Relaxed structures from a DFT study of these cases:
- Al on In's site with added H near the interface of amorphous Al2O3 on amorphous In3GaZn2O8
- Al on In's site near the interface of amorphous Al2O3 on amorphous In3GaZn2O8

They can include metastable forms and reference structures, such as a clean host or a free molecule. Learned potentials proposed many of the starting structures, and made any amorphous part.

A periodic cell (Al52Ga10HIn30O158Zn20, charge +1), relaxed in r2SCAN:
271
Lattice="11 0 0 0 11 0 0 0 26.1985" pbc="T T T"
O 0.404 10.123 0.227
In 8.332 3.514 0.308
O 7.582 9.425 0.252
In 2.577 3.739 0.587
O 5.603 7.118 0.611
Zn 6.932 0.167 0.788
Zn 3.573 0.351 0.754
Ga 5.768 5.234 1.031
O 9.314 5.176 1.032
O 6.013 3.183 1.101
In 3.543 7.467 1.14
In 9.434 9.136 1.139
O 1.381 7.756 1.224
O 3.887 5.209 1.426
In 0.177 6.035 1.44
Zn 0.085 2.493 1.594
O 9.212 2.3 1.72
O 3.3 9.697 1.739
O 3.294 2.045 1.87
Zn 1.371 9.777 1.985
O 1.071 4.046 2.292
O 5.861 0.038 2.425
O 9.437 7.505 2.493
O 0.891 0.867 2.569
O 8.868 10.563 2.575
In 5.406 2.046 2.673
O 6.565 5.593 2.748
Zn 8.471 5.753 2.666
O 4.097 7.318 3.198
Zn 4.11 4.962 3.376
Ga 10.357 0.168 3.472
Ga 2.382 1.653 3.487
Zn 8.879 2.755 3.533
O 0.239 9.488 3.649
In 4.301 9.536 3.583
O 0.629 6.55 3.71
O 7.19 1.953 3.932
O 4.646 3.282 4.072
O 9.501 4.527 4.117
Ga 10.216 7.744 4.157
In 7.273 10.739 4.165
O 3.43 0.361 4.324
Zn 2.467 7.102 4.279
O 6.154 8.981 4.284
In 0.696 4.48 4.352
In 6.239 6.92 4.493
O 10.054 1.538 4.608
O 2.822 5.271 4.786
O 1.723 2.641 4.911
O 8.481 7.107 5.142
O 2.923 8.742 5.234
Zn 1.207 9.6 5.361
In 6.13 2.815 5.571
O 6.551 4.973 5.577
O 8.8 10.253 5.61
In 8.595 4.975 5.936
O 10.82 8.143 5.931
O 6.215 0.532 5.97
Zn 4.182 0.616 6.086
O 5.152 7.019 6.313
In 9.158 1.147 6.471
Zn 1.059 1.657 6.503
In 2.815 4.058 6.474
O 0.75 4.955 6.497
O 4.34 2.513 6.623
O 7.951 2.978 6.693
Zn 0.888 6.766 6.766
In 8.887 8.52 6.82
O 0.965 10.738 6.867
In 3.942 8.382 7.144
Zn 5.69 5.469 7.295
O 10.494 2.406 7.354
H 10.292 5.391 7.607
O 9.442 5.884 7.647
O 4.255 10.404 7.661
O 2.058 2.642 7.886
O 1.906 7.937 7.871
O 7.2 8.745 7.982
In 6.429 10.784 7.968
O 4.026 4.785 8.156
Ga 0.906 9.556 8.25
O 8.377 0.588 8.371
In 3.977 2.523 8.733
O 10.168 9.03 8.714
In 7.739 2.766 8.825
O 5.928 1.712 8.901
O 6.741 4.825 8.866
In 0.329 2.966 9.164
O 4.41 8.089 9.272
Zn 8.52 5.492 9.395
O 9.359 3.771 9.799
Zn 2.283 7.555 9.84
In 6.558 8.178 9.914
O 1.808 9.662 9.864
In 3.979 10.13 9.918
O 3.309 1.085 10.12
In 4.788 5.215 10.093
In 9.153 0.067 10.241
O 10.864 1.172 10.188
O 6.135 10.235 10.161
Ga 10.154 8.02 10.316
O 1.806 3.718 10.421
O 8.496 7.165 10.361
O 0.531 6.882 10.579
Zn 1.509 0.417 10.716
O 4.628 3.259 10.726
Zn 5.913 1.623 10.928
O 7.901 1.644 10.922
O 3.188 6.341 11.07
O 6.012 6.508 11.158
O 9.815 9.479 11.487
Ga 2.996 2.735 11.587
In 1.414 5.296 11.839
In 9.126 2.958 11.94
O 3.732 9.547 12.028
Zn 7.836 6.424 12.162
O 2.053 1.302 12.347
In 4.486 7.492 12.316
O 10.806 3.973 12.414
O 7.88 4.561 12.591
O 5.268 1.24 12.704
O 6.248 8.59 12.677
O 2.901 4.087 12.848
Zn 5.504 10.36 12.841
O 9.98 1.359 13.275
Ga 9.908 8.969 13.29
O 8.69 7.573 13.486
Ga 0.791 1.435 13.626
O 0.613 8.382 13.703
In 2.442 9.48 13.658
O 0.886 5.666 13.987
O 3.388 7.538 14.013
Al 10.932 4.227 14.135
Ga 5.871 2.068 14.206
O 5.66 3.91 14.27
Al 7.5 4.24 14.288
O 7.695 2.425 14.417
Zn 3.824 4.502 14.379
In 7.125 8.508 14.593
O 1.282 10.948 14.595
O 0.891 2.886 14.744
O 6.343 10.46 14.684
O 9.395 9.92 14.816
Al 0.739 7.092 14.925
O 9.406 4.516 14.976
In 9.114 1.077 15.215
O 7.259 5.727 15.354
O 3.05 9.396 15.724
O 10.195 7.254 15.838
O 5.237 1.583 15.929
O 4.034 5.777 15.914
Al 8.96 5.967 15.941
Al 3.624 7.645 15.862
O 5.606 7.694 15.95
O 1.899 6.888 16.207
Al 6.126 0.071 16.299
O 2.984 3.533 16.286
Al 9.758 8.957 16.306
Al 1.802 10.527 16.285
Al 5.754 5.865 16.403
Al 1.202 2.649 16.503
O 8.072 8.473 16.628
O 10.36 2.069 16.698
Al 2.355 5.203 16.698
O 7.81 0.407 16.797
O 2.031 1.149 16.89
Al 4.524 2.882 16.954
O 0.268 9.719 16.954
O 0.621 4.318 17.062
O 5.724 4.191 17.232
Al 9.763 3.578 17.441
O 5.484 9.858 17.406
O 8.875 5.157 17.512
Al 6.529 8.289 17.497
O 8.024 2.885 17.855
O 3.838 7.765 17.863
O 6.613 6.42 17.976
Al 7.258 4.466 18.12
O 2.575 10.263 18.226
Al 7.906 1.226 18.359
O 4.189 2.034 18.447
O 2.532 5.318 18.45
Al 4.076 9.416 18.36
Al 2.524 1.139 18.716
Al 0.818 9.623 18.691
O 1.41 2.582 18.826
Al 2.703 6.975 18.956
Al 1.101 4.384 19.098
O 6.461 0.606 19.189
O 10.171 3.503 19.235
O 1.317 8.004 19.179
O 6.825 8.569 19.252
O 10.144 9.099 19.308
O 9.314 0.891 19.387
O 0.026 5.755 19.503
O 0.774 0.215 19.58
Al 10.873 1.861 19.563
Al 7.21 6.84 19.696
Al 5.054 1.551 19.949
O 7.498 4.757 19.88
Al 10.66 7.45 19.948
Al 9.422 5.056 20.029
O 8.914 6.828 20.077
O 4.526 9.379 20.154
Al 6.376 10.007 20.311
Al 9.472 10.364 20.291
O 3.348 0.887 20.402
O 3.439 6.802 20.544
O 5.9 2.855 20.931
O 1.855 4.319 20.888
O 5.93 6.417 20.873
O 7.965 10.22 21.104
O 0.425 1.918 21.299
Al 6.119 4.664 21.295
Al 4.82 7.785 21.305
O 5.556 0.379 21.413
Al 0.939 0.202 21.48
Al 3.779 10.489 21.499
Al 2.956 5.507 21.627
O 2.066 9.837 21.569
O 9.783 4.68 21.736
O 0.16 7.438 21.659
O 10.402 10.412 21.769
O 6.169 8.787 21.977
Al 1.4 3.101 22.081
Al 6.452 1.715 22.245
O 4.372 4.58 22.186
Al 1.712 8.162 22.418
Al 0.165 5.771 22.575
O 3.634 8.292 22.602
O 8.144 2.154 22.689
Al 7.583 9.503 22.668
O 7.173 4.787 22.805
O 1.942 6.326 22.803
Al 8.734 3.886 22.914
O 2.794 2.396 22.968
O 0.715 4.071 23.317
O 3.965 10.899 23.323
O 1 0.425 23.453
Al 4.149 3.403 23.495
O 9.018 8.864 23.493
Al 10.484 9.987 23.462
O 7.05 10.977 23.645
O 5.594 2.37 23.669
Al 2.639 0.873 23.881
O 0.771 8.803 23.906
O 10.149 5.962 24.005
O 5.037 6.416 24.065
Al 8.374 1.216 24.229
Al 6.583 5.729 24.212
Al 4.135 7.86 24.224
Al 5.389 10.741 24.367
Al 9.326 7.384 24.497
O 9.816 0.28 24.596
O 9.31 3.501 24.561
O 7.604 7.07 24.825
O 5.383 9.046 24.834
Al 0.009 4.077 24.912
O 4.035 3.398 25.272
Al 0.5 0.699 25.371
O 2.832 8.028 25.387
O 2.325 0.748 25.565
Al 5.698 2.57 25.569
O 6.622 4.585 25.557
O 7.463 1.742 25.652
Al 1.045 8.44 25.678
O 5.183 0.738 25.831
O 0.386 2.448 25.825
Al 6.573 8.157 25.811
O 10.274 7.833 25.912
O 1.086 5.02 25.976

A periodic cell (Al52Ga10HIn30O158Zn20, charge +1), relaxed in r2SCAN:
271
Lattice="11 0 0 0 11 0 0 0 26.1985" pbc="T T T"
O 7.567 9.427 0.228
O 0.35 10.025 0.233
In 8.258 3.5 0.407
In 2.579 3.718 0.638
O 5.561 7.144 0.64
Zn 6.975 0.184 0.781
Zn 3.591 0.296 0.765
Ga 5.749 5.253 1.041
O 5.999 3.174 1.111
O 9.249 5.129 1.123
In 9.411 9.058 1.085
In 3.499 7.443 1.161
O 1.334 7.681 1.204
O 3.867 5.203 1.429
In 0.127 5.97 1.476
Zn 0.082 2.436 1.642
O 9.212 2.247 1.744
O 3.272 9.647 1.769
O 3.284 2.003 1.875
Zn 1.341 9.685 1.986
O 1.06 3.993 2.328
O 5.87 0.029 2.397
O 9.475 7.457 2.443
O 8.842 10.489 2.543
O 0.893 0.794 2.562
In 5.393 2.023 2.688
O 6.522 5.587 2.764
Zn 8.436 5.757 2.765
O 4.041 7.261 3.24
Ga 10.332 0.103 3.422
Zn 4.099 4.983 3.395
Ga 2.367 1.597 3.487
Zn 8.885 2.746 3.558
O 0.208 9.428 3.644
In 4.237 9.488 3.63
O 0.595 6.494 3.736
O 7.19 1.938 3.937
O 4.677 3.307 4.069
In 7.246 10.701 4.139
O 9.489 4.499 4.188
Ga 10.184 7.712 4.152
O 3.486 0.369 4.324
O 6.095 8.969 4.312
In 0.681 4.438 4.413
Zn 2.407 7.053 4.365
In 6.181 6.905 4.517
O 10.02 1.452 4.569
O 2.795 5.221 4.813
O 1.731 2.578 4.922
O 8.421 7.099 4.998
O 2.888 8.716 5.263
Zn 1.122 9.478 5.384
In 6.159 2.867 5.56
O 6.561 5.017 5.645
O 8.71 10.157 5.637
O 10.763 8.088 5.945
O 6.232 0.561 5.974
In 8.639 5.057 6.023
Zn 4.207 0.647 6.094
In 9.074 1.094 6.398
O 5.095 7.041 6.367
Zn 1.142 1.54 6.497
In 2.801 4.025 6.5
O 4.369 2.557 6.642
O 0.747 4.82 6.585
O 7.995 3.025 6.685
In 8.788 8.39 6.839
O 1.042 10.658 6.856
Zn 0.406 6.603 7.083
O 10.523 2.214 7.248
In 3.83 8.368 7.192
Zn 5.628 5.497 7.334
O 9.347 6.322 7.565
O 4.239 10.409 7.668
O 2.085 2.563 7.949
In 6.422 10.775 7.947
O 1.774 7.846 7.952
O 7.179 8.785 8.128
O 8.366 0.62 8.336
O 3.959 4.778 8.293
Ga 0.907 9.532 8.268
O 5.96 1.717 8.835
In 4.037 2.542 8.768
In 7.73 2.808 8.795
O 10.155 9.196 8.841
In 0.213 3.179 8.873
O 6.742 4.877 8.858
Zn 8.546 5.666 9.225
H 2.245 4.681 9.345
O 4.332 8.131 9.347
O 9.327 3.904 9.66
O 1.77 9.89 9.848
O 1.52 4.412 9.934
Zn 2.353 7.502 9.862
In 3.899 10.161 9.913
In 9.345 0.099 10.089
In 6.611 8.315 10.109
O 3.404 1.176 10.249
In 4.964 5.183 10.183
O 6.029 10.369 10.225
O 10.837 1.535 10.271
O 8.568 7.227 10.413
Ga 10.216 8.109 10.403
Zn 1.494 0.689 10.629
O 4.8 3.227 10.743
Zn 6.076 1.417 10.844
O 0.651 7.09 10.783
O 8.004 1.621 10.862
O 3.3 6.279 11.117
O 6.098 6.552 11.229
O 9.848 9.592 11.532
In 9.302 2.948 11.77
Ga 3.561 2.356 11.937
In 1.531 5.321 11.884
Zn 7.97 6.356 12.136
O 3.708 9.572 12.05
O 10.938 4 12.344
In 4.522 7.529 12.328
O 2.114 1.214 12.4
O 7.979 4.492 12.514
O 6.27 8.719 12.585
O 5.117 1.364 12.699
O 2.977 3.918 12.766
Zn 5.375 10.415 12.862
O 10.014 1.444 13.284
Ga 9.912 9 13.291
O 8.68 7.603 13.463
Ga 0.822 1.424 13.638
In 2.386 9.476 13.645
O 0.591 8.361 13.726
O 0.985 5.628 14.016
O 3.38 7.535 13.99
Al 10.976 4.205 14.087
Ga 5.867 2.1 14.249
O 5.667 3.935 14.173
Al 7.539 4.221 14.206
Zn 3.804 4.5 14.345
O 7.673 2.416 14.438
In 7.129 8.574 14.542
O 6.282 10.526 14.636
O 1.23 10.926 14.619
O 0.941 2.889 14.728
O 9.371 9.935 14.808
O 9.438 4.526 14.887
Al 0.739 7.071 14.933
In 9.123 1.091 15.197
O 7.271 5.701 15.288
O 3.047 9.397 15.698
O 10.183 7.243 15.821
Al 3.624 7.647 15.84
O 5.202 1.596 15.934
O 4.034 5.775 15.869
Al 8.963 5.942 15.886
O 5.614 7.697 15.885
O 1.903 6.897 16.213
Al 6.104 0.085 16.293
O 2.989 3.54 16.271
Al 5.767 5.859 16.337
Al 9.751 8.953 16.293
Al 1.802 10.52 16.294
Al 1.211 2.65 16.494
O 8.053 8.5 16.587
O 10.368 2.072 16.662
Al 2.348 5.203 16.688
O 7.792 0.412 16.764
O 2.043 1.151 16.881
O 0.261 9.707 16.946
Al 4.508 2.895 16.972
O 0.625 4.317 17.039
O 5.728 4.19 17.179
Al 9.764 3.563 17.425
O 5.467 9.847 17.369
O 8.869 5.134 17.454
Al 6.521 8.28 17.462
O 8.021 2.875 17.834
O 3.845 7.753 17.847
O 6.612 6.42 17.92
Al 7.252 4.458 18.083
O 2.571 10.256 18.204
Al 7.894 1.217 18.34
Al 4.072 9.406 18.347
O 2.534 5.308 18.442
O 4.187 2.056 18.464
Al 2.522 1.142 18.718
Al 0.812 9.616 18.684
O 1.405 2.581 18.815
Al 2.702 6.967 18.948
Al 1.095 4.38 19.091
O 6.442 0.603 19.152
O 10.169 3.492 19.201
O 1.315 7.999 19.165
O 6.8 8.558 19.222
O 10.136 9.093 19.288
O 9.312 0.88 19.356
O 0.012 5.754 19.447
O 0.774 0.211 19.566
Al 10.867 1.854 19.557
Al 7.189 6.824 19.668
O 7.481 4.764 19.839
Al 10.645 7.441 19.919
Al 5.062 1.564 19.969
Al 9.409 5.046 19.98
O 8.899 6.819 20.035
O 4.507 9.374 20.138
Al 6.357 10.004 20.287
Al 9.458 10.357 20.271
O 3.334 0.895 20.398
O 3.408 6.793 20.551
O 1.817 4.32 20.904
O 5.91 6.409 20.855
O 5.911 2.85 20.961
O 7.947 10.222 21.07
O 0.418 1.905 21.289
Al 6.119 4.655 21.308
Al 4.801 7.778 21.304
O 5.551 0.385 21.384
Al 0.932 0.189 21.475
Al 3.775 10.501 21.479
O 9.82 4.634 21.648
Al 2.923 5.505 21.647
O 0.133 7.427 21.634
O 2.062 9.824 21.552
O 10.388 10.404 21.748
O 6.143 8.8 21.965
Al 1.357 3.098 22.094
O 4.346 4.58 22.2
Al 6.497 1.689 22.297
Al 1.683 8.152 22.402
Al 0.093 5.753 22.542
O 3.6 8.255 22.603
O 8.161 2.277 22.701
Al 7.539 9.567 22.657
O 7.166 4.849 22.818
O 1.868 6.298 22.819
O 2.749 2.405 23.006
Al 8.801 4.081 22.991
O 0.625 4.038 23.346
O 3.963 10.907 23.292
O 0.993 0.407 23.436
Al 10.435 9.983 23.443
Al 4.128 3.4 23.508
O 8.961 8.886 23.476
O 7.014 0.068 23.575
O 5.577 2.386 23.682
O 9.797 5.872 23.785
Al 2.628 0.847 23.879
O 0.728 8.789 23.883
O 4.972 6.403 24.105
Al 6.53 5.746 24.229
Al 4.1 7.868 24.234
Al 8.523 1.464 24.265
Al 5.388 10.769 24.347
Al 9.222 7.368 24.427
O 9.818 0.292 24.592
O 9.327 3.343 24.619
O 7.523 7.1 24.835
O 5.345 9.069 24.825
Al 0.061 3.815 24.976
O 4.003 3.377 25.293
Al 0.516 0.571 25.385
O 2.791 8.005 25.39
O 2.332 0.578 25.553
Al 5.674 2.55 25.575
O 6.609 4.607 25.578
O 7.455 1.75 25.665
Al 1.001 8.365 25.651
O 5.17 0.735 25.828
O 10.244 7.728 25.818
Al 6.516 8.183 25.823
O 0.448 2.299 25.878
O 1.002 4.912 25.994

A periodic cell (Al52Ga10HIn30O158Zn20, net moment 1 μB), relaxed in r2SCAN:
271
Lattice="11 0 0 0 11 0 0 0 26.1985" pbc="T T T"
O 7.532 9.454 0.247
O 0.339 10.041 0.211
In 8.229 3.513 0.414
O 5.532 7.141 0.634
In 2.553 3.718 0.658
Zn 6.953 0.227 0.817
Zn 3.605 0.307 0.784
O 9.221 5.169 1.042
Ga 5.722 5.25 1.065
In 3.454 7.429 1.119
In 9.384 9.072 1.094
O 5.965 3.176 1.155
O 1.298 7.696 1.173
O 3.843 5.196 1.427
In 0.099 5.977 1.478
Zn 0.049 2.411 1.642
O 9.18 2.236 1.717
O 3.267 9.645 1.753
O 3.285 2.015 1.913
Zn 1.329 9.684 1.966
O 1.03 3.966 2.317
O 5.851 0.104 2.421
O 9.434 7.473 2.443
O 0.863 0.766 2.562
O 8.842 10.51 2.555
Zn 8.441 5.726 2.739
In 5.322 2.106 2.802
O 6.512 5.605 2.778
O 3.913 7.223 3.188
Zn 4.098 5.169 3.434
Ga 10.317 0.077 3.494
Ga 2.335 1.518 3.473
Zn 8.864 2.739 3.535
O 0.223 9.416 3.638
In 4.26 9.43 3.598
O 0.548 6.478 3.677
O 7.155 1.975 3.938
O 9.434 4.508 4.071
In 7.252 10.679 4.129
O 4.678 3.505 4.218
Ga 10.171 7.718 4.158
O 6.142 8.902 4.202
O 3.563 0.371 4.285
Zn 2.302 7.093 4.337
In 0.62 4.402 4.394
O 10.031 1.495 4.579
In 6.38 6.874 4.604
O 1.767 2.543 4.904
O 2.623 5.261 4.876
O 8.515 7.115 5.055
O 2.958 8.689 5.244
Zn 1.175 9.442 5.362
In 6.33 2.892 5.625
O 8.83 10.127 5.563
O 6.79 5.003 5.738
O 10.845 8.071 5.934
O 6.355 0.482 5.973
Zn 4.322 0.515 6.059
In 8.916 5.034 6.095
In 3.155 3.824 6.179
O 5.153 6.981 6.342
In 9.116 1.037 6.421
Zn 1.264 1.47 6.51
O 0.095 4.753 6.468
O 4.561 2.391 6.654
O 8.174 2.978 6.737
O 1.354 10.579 6.845
In 8.86 8.429 6.894
Zn 0.382 6.558 7.122
In 3.868 8.299 7.188
Zn 5.773 5.501 7.372
O 10.675 1.734 7.503
O 9.358 6.464 7.677
O 4.303 10.348 7.659
O 2.159 2.76 7.751
O 1.791 7.757 7.946
In 6.436 10.761 7.997
O 4.1 4.732 8.239
O 7.198 8.779 8.155
Ga 0.975 9.49 8.242
O 8.357 0.574 8.351
In 4.053 2.571 8.755
In 7.767 2.793 8.832
In 0.249 3.196 8.774
O 10.213 9.216 8.825
O 5.976 1.715 8.861
O 6.826 4.848 8.919
H 2.281 4.659 9.297
Zn 8.596 5.682 9.271
O 4.332 8.113 9.352
O 9.408 3.912 9.621
O 1.784 9.872 9.849
O 1.571 4.375 9.898
Zn 2.395 7.469 9.86
In 3.902 10.161 9.902
In 9.428 0.124 10.059
In 6.659 8.325 10.148
O 3.35 1.199 10.19
In 5.014 5.168 10.174
O 6.008 10.376 10.287
O 10.863 1.611 10.356
Ga 10.264 8.117 10.397
O 8.614 7.247 10.467
Zn 1.479 0.667 10.638
O 8.04 1.641 10.849
O 4.812 3.214 10.76
O 0.691 7.077 10.785
Zn 6.11 1.434 10.859
O 3.336 6.241 11.125
O 6.129 6.539 11.249
O 9.919 9.604 11.533
In 9.382 2.942 11.733
Ga 3.563 2.34 11.92
In 1.558 5.304 11.866
O 3.723 9.562 12.047
Zn 8.001 6.343 12.154
In 4.539 7.522 12.32
O 2.148 1.165 12.413
O 10.967 4.03 12.363
O 8.032 4.474 12.523
O 6.295 8.708 12.593
O 5.124 1.359 12.701
O 2.969 3.885 12.775
Zn 5.409 10.413 12.818
O 10.039 1.458 13.301
Ga 9.938 8.994 13.285
O 8.707 7.597 13.488
Ga 0.848 1.417 13.641
In 2.408 9.483 13.643
O 0.613 8.359 13.746
O 3.404 7.543 13.994
Al 0.005 4.207 14.104
O 1.031 5.618 14.053
Ga 5.872 2.096 14.247
O 5.683 3.934 14.171
Al 7.562 4.206 14.205
Zn 3.82 4.503 14.324
O 7.676 2.408 14.465
In 7.147 8.581 14.539
O 6.294 10.528 14.63
O 1.237 10.92 14.631
O 0.959 2.878 14.739
O 9.385 9.932 14.808
O 9.467 4.514 14.918
Al 0.76 7.068 14.947
In 9.14 1.087 15.197
O 7.29 5.685 15.295
O 3.061 9.398 15.711
O 10.204 7.237 15.839
Al 3.64 7.648 15.836
O 5.208 1.594 15.938
O 4.044 5.769 15.861
Al 8.978 5.941 15.893
O 5.628 7.691 15.887
O 1.922 6.905 16.233
Al 6.115 0.084 16.284
O 2.994 3.536 16.286
Al 5.778 5.852 16.329
Al 9.763 8.95 16.29
Al 1.809 10.515 16.299
Al 1.222 2.646 16.504
O 8.066 8.497 16.594
O 10.379 2.066 16.677
Al 2.363 5.202 16.683
O 7.801 0.409 16.768
O 2.051 1.146 16.892
Al 4.513 2.891 16.975
O 0.632 4.316 17.046
O 0.267 9.708 16.956
O 5.731 4.188 17.184
Al 9.77 3.565 17.416
O 5.477 9.849 17.366
O 8.876 5.139 17.468
Al 6.528 8.278 17.459
O 8.025 2.877 17.832
O 6.617 6.416 17.92
O 3.859 7.752 17.852
Al 7.256 4.46 18.084
O 2.574 10.255 18.218
Al 7.896 1.219 18.339
Al 4.078 9.408 18.34
O 2.539 5.309 18.441
O 4.19 2.055 18.47
Al 2.524 1.142 18.726
Al 0.814 9.621 18.693
O 1.409 2.583 18.82
Al 2.701 6.97 18.939
Al 1.094 4.384 19.083
O 6.444 0.607 19.156
O 10.171 3.495 19.198
O 1.313 8 19.165
O 6.796 8.558 19.222
O 10.137 9.1 19.298
O 9.31 0.885 19.362
O 0.012 5.758 19.445
O 0.772 0.216 19.573
Al 10.867 1.858 19.556
Al 7.185 6.823 19.666
O 7.477 4.763 19.842
Al 10.641 7.443 19.914
Al 5.061 1.565 19.976
Al 9.408 5.047 19.97
O 8.896 6.82 20.026
O 4.504 9.379 20.134
Al 6.352 10.007 20.283
Al 9.454 10.363 20.277
O 3.33 0.9 20.406
O 3.402 6.796 20.548
O 1.807 4.327 20.906
O 5.902 6.41 20.85
O 5.903 2.853 20.969
O 7.94 10.223 21.07
O 0.41 1.914 21.293
Al 6.109 4.657 21.313
Al 4.794 7.782 21.296
O 5.545 0.386 21.384
Al 0.925 0.2 21.489
Al 3.768 10.501 21.485
O 9.81 4.642 21.642
Al 2.913 5.513 21.645
O 0.12 7.434 21.63
O 2.051 9.832 21.551
O 10.379 10.418 21.757
O 6.134 8.799 21.962
Al 1.344 3.11 22.099
O 4.334 4.587 22.2
Al 6.484 1.69 22.314
Al 1.668 8.163 22.398
Al 0.079 5.764 22.54
O 3.593 8.27 22.591
O 8.146 2.293 22.703
Al 7.517 9.581 22.658
O 7.15 4.863 22.826
O 1.857 6.31 22.814
O 2.737 2.421 23.009
Al 8.789 4.103 22.991
O 3.954 10.917 23.297
O 0.997 0.421 23.444
O 0.61 4.054 23.35
Al 10.406 9.988 23.449
Al 4.115 3.413 23.518
O 8.933 8.894 23.477
O 6.988 0.079 23.569
O 5.559 2.399 23.689
O 9.77 5.884 23.773
Al 2.63 0.868 23.893
O 0.705 8.8 23.869
O 4.946 6.408 24.093
Al 6.501 5.747 24.242
Al 4.088 7.881 24.224
Al 8.527 1.509 24.276
Al 9.188 7.373 24.429
Al 5.377 10.779 24.358
O 9.806 0.313 24.582
O 9.315 3.352 24.614
O 7.495 7.103 24.849
O 5.33 9.075 24.826
Al 0.047 3.829 24.984
O 3.975 3.379 25.301
Al 0.513 0.583 25.378
O 2.763 8.016 25.36
O 2.333 0.605 25.569
Al 5.653 2.57 25.596
O 6.559 4.59 25.58
Al 0.97 8.38 25.637
O 7.434 1.774 25.662
O 5.158 0.749 25.83
O 10.211 7.759 25.804
Al 6.495 8.196 25.843
O 0.432 2.309 25.874
O 0.988 4.928 25.996
